Relaxed structures: BaHf0.5Ti0.5O3/BaHf0.5Sn0.5O3 on Ba0.5Pb0.5Hf0.5Ti0.5O3(001)

Each layer is strained to the substrate's lattice, and an alloy is one ordered cell. In a superlattice, the layers' middles were held while the interfaces relaxed.

Bulk BaHf0.5Ti0.5O3, strained in its (001) plane, started from a⁻a⁻c⁻ tilts (BaHf0.5Ti0.5O3), relaxed in r2SCAN:
{"group": "I4/mmm", "cell": {"a": 5.734, "c": 8.2}, "sites": [["Ba", "4d", 0, 0.5, 0.25], ["Hf", "2a", 0, 0, 0], ["O", "4e", 0, 0, 0.2559], ["O", "8h", 0.2434, 0.2434, 0.5], ["Ti", "2b", 0, 0, 0.5]]}

A superlattice of the two layers (24 Ba, 12 Hf, 72 O, 5 Sn and 7 Ti atoms), relaxed in r2SCAN:
120
Lattice="5.734 0 0 0 5.734 0 0.0007 0 49.8423" pbc="T T T"
Hf 0.001 0 0.021
O 1.469 1.475 0.034
O 4.258 1.471 0.034
Ti 2.867 2.867 0.05
O 1.47 4.26 0.034
O 4.259 4.262 0.034
O 0.001 0 2.104
Ba 2.868 0 2.083
Ba 0.003 2.867 2.083
O 2.865 2.867 2.055
Sn 0 0 4.211
O 1.428 1.427 4.205
O 4.306 1.429 4.203
Hf 2.867 2.867 4.199
O 1.426 4.304 4.205
O 4.303 4.308 4.203
Ba 2.867 0 6.316
O 5.732 0 6.322
Ba 0 2.867 6.316
O 2.867 2.867 6.312
Hf 0 0 8.433
O 1.439 1.442 8.433
O 4.292 1.438 8.433
Sn 2.867 2.867 8.433
O 1.442 4.296 8.433
O 4.296 4.292 8.433
O 0 0 10.539
Ba 2.867 0 10.542
Ba 0 2.867 10.542
O 2.867 2.867 10.545
Sn 0 0 12.65
O 1.426 1.429 12.65
O 4.306 1.425 12.65
Hf 2.867 2.867 12.65
O 1.429 4.309 12.65
O 4.309 4.305 12.65
O 0 0 14.761
Ba 2.867 0 14.758
Ba 0 2.867 14.758
O 2.867 2.867 14.756
Hf 0 0 16.865
O 1.438 1.443 16.867
O 4.292 1.438 16.867
Sn 2.867 2.867 16.868
O 1.443 4.297 16.867
O 4.297 4.291 16.867
O 0.001 0.001 18.97
Ba 2.868 0 18.976
Ba 0.001 2.867 18.976
O 2.867 2.867 18.98
Sn 0.001 0.001 21.074
O 1.429 1.429 21.082
O 4.307 1.429 21.082
Hf 2.868 2.868 21.088
O 1.429 4.307 21.082
O 4.306 4.307 21.081
O 0.001 0 23.174
Ba 2.868 0.001 23.195
Ba 0.001 2.868 23.195
O 2.868 2.867 23.224
O 1.474 1.472 25.239
O 4.263 1.473 25.239
Ti 2.868 2.867 25.225
O 1.473 4.261 25.239
O 4.262 4.263 25.239
Hf 0.001 0 25.251
O 2.868 2.867 27.243
O 0.001 0 27.342
Ba 2.868 0 27.293
Ba 0.001 2.867 27.293
Ti 0.001 0 29.346
O 1.396 1.395 29.342
O 4.34 1.395 29.342
Hf 2.868 2.867 29.337
O 1.396 4.339 29.343
O 4.339 4.339 29.343
O 0.001 0 31.344
Ba 2.868 0 31.392
Ba 0.001 2.867 31.392
O 2.868 2.867 31.44
Hf 0.001 0 33.442
O 1.472 1.471 33.442
O 4.263 1.471 33.442
Ti 2.868 2.867 33.442
O 1.472 4.263 33.442
O 4.263 4.263 33.442
O 2.868 2.867 35.444
O 0.001 0 35.541
Ba 2.868 0 35.492
Ba 0.001 2.867 35.492
Ti 0.001 0 37.542
O 1.396 1.396 37.542
O 4.339 1.396 37.542
Hf 2.868 2.867 37.542
O 1.396 4.338 37.542
O 4.339 4.338 37.542
O 0.001 0 39.544
Ba 2.868 0 39.592
Ba 0.001 2.867 39.592
O 2.868 2.867 39.641
Hf 0.001 0 41.647
O 1.472 1.471 41.649
O 4.264 1.472 41.649
O 1.472 4.263 41.649
O 4.263 4.262 41.649
Ti 2.868 2.867 41.651
Ba 2.868 0 43.705
Ba 0 2.867 43.705
O 2.867 2.867 43.657
O 5.733 0 43.752
Ti 0.001 0 45.755
O 1.394 1.395 45.759
O 4.338 1.395 45.761
Hf 2.868 2.867 45.767
O 1.394 4.339 45.759
O 4.338 4.339 45.761
O 0.001 0 47.769
Ba 2.869 0 47.815
Ba 0.003 2.867 47.815
O 2.865 2.868 47.864
